Relaxed structures from a DFT study of gaseous AsPhCl2; name: dichloro(phenyl)arsine

They can include metastable forms and fragments. An ion may have rearranged or come apart. Learned potentials proposed many of the starting structures.

The neutral form of AsPhCl2 (1 As, 6 C, 2 Cl and 5 H atoms, singlet), relaxed in ωB97X-D3(BJ):
14
pbc="F F F"
As -0.159 1.1 2.514
C 0.617 0.792 -0.309
C 0.609 0.125 -1.531
C -0.109 -1.069 -1.675
C -0.82 -1.596 -0.597
C -0.814 -0.928 0.631
C -0.097 0.264 0.774
H 1.176 1.724 -0.189
H 1.164 0.534 -2.38
H -0.112 -1.59 -2.637
H -1.381 -2.528 -0.71
H -1.373 -1.341 1.478
Cl -0.678 3.107 1.859
Cl 1.978 1.407 2.772

The cation of AsPhCl2 (1 As, 6 C, 2 Cl and 5 H atoms, charge +1, doublet), relaxed in ωB97X-D3(BJ):
14
pbc="F F F"
As 0.935 1.661 1.817
C 1.05 0.225 -0.631
C 0.584 -0.706 -1.551
C -0.576 -1.443 -1.276
C -1.286 -1.26 -0.081
C -0.841 -0.335 0.856
C 0.302 0.427 0.546
H 1.955 0.802 -0.836
H 1.127 -0.862 -2.487
H -0.929 -2.18 -2.003
H -2.188 -1.843 0.118
H -1.386 -0.189 1.792
Cl -0.667 2.471 2.883
Cl 1.919 3.232 0.855

The anion of AsPhCl2 (1 As, 6 C, 2 Cl and 5 H atoms, charge -1, doublet), relaxed in ωB97X-D3(BJ):
14
pbc="F F F"
As -0.475 1.221 2.511
C 0.923 0.786 -0.045
C 1.155 0.188 -1.286
C 0.33 -0.846 -1.736
C -0.734 -1.269 -0.935
C -0.975 -0.659 0.298
C -0.147 0.375 0.767
H 1.591 1.573 0.312
H 1.993 0.531 -1.902
H 0.516 -1.32 -2.706
H -1.39 -2.077 -1.275
H -1.827 -0.976 0.904
Cl -2.92 1.058 2.177
Cl 1.958 1.414 2.918

The neutral form of AsPhCl (1 As, 6 C, 1 Cl and 5 H atoms, doublet), relaxed in ωB97X-D3(BJ):
13
pbc="F F F"
As -0.674 2.842 -0.526
C -0.23 0.368 1.047
C 0.11 -0.981 1.142
C 0.447 -1.708 -0.003
C 0.444 -1.082 -1.252
C 0.105 0.266 -1.353
C -0.235 1.005 -0.204
H -0.494 0.934 1.943
H 0.112 -1.47 2.121
H 0.712 -2.766 0.079
H 0.706 -1.648 -2.151
H 0.103 0.75 -2.337
Cl -1.106 3.491 1.495

The cation of AsPhCl (1 As, 6 C, 1 Cl and 5 H atoms, charge +1, singlet), relaxed in ωB97X-D3(BJ):
13
pbc="F F F"
As -2.226 -0.727 1.683
C 0.561 -0.171 1.012
C 1.511 0.191 0.075
C 1.122 0.465 -1.25
C -0.217 0.38 -1.654
C -1.183 0.017 -0.728
C -0.802 -0.263 0.618
H 0.851 -0.385 2.043
H 2.564 0.265 0.36
H 1.884 0.75 -1.981
H -0.495 0.597 -2.688
H -2.233 -0.051 -1.033
Cl -1.338 -1.069 3.543

The anion of AsPhCl (1 As, 6 C, 1 Cl and 5 H atoms, charge -1, singlet), relaxed in ωB97X-D3(BJ):
13
pbc="F F F"
As -0.693 2.889 -0.464
C -0.229 0.344 1.034
C 0.114 -1.009 1.1
C 0.457 -1.728 -0.05
C 0.448 -1.054 -1.281
C 0.105 0.293 -1.349
C -0.245 1.038 -0.195
H -0.492 0.883 1.947
H 0.114 -1.511 2.075
H 0.726 -2.787 0.008
H 0.712 -1.59 -2.2
H 0.106 0.794 -2.326
Cl -1.122 3.438 1.699
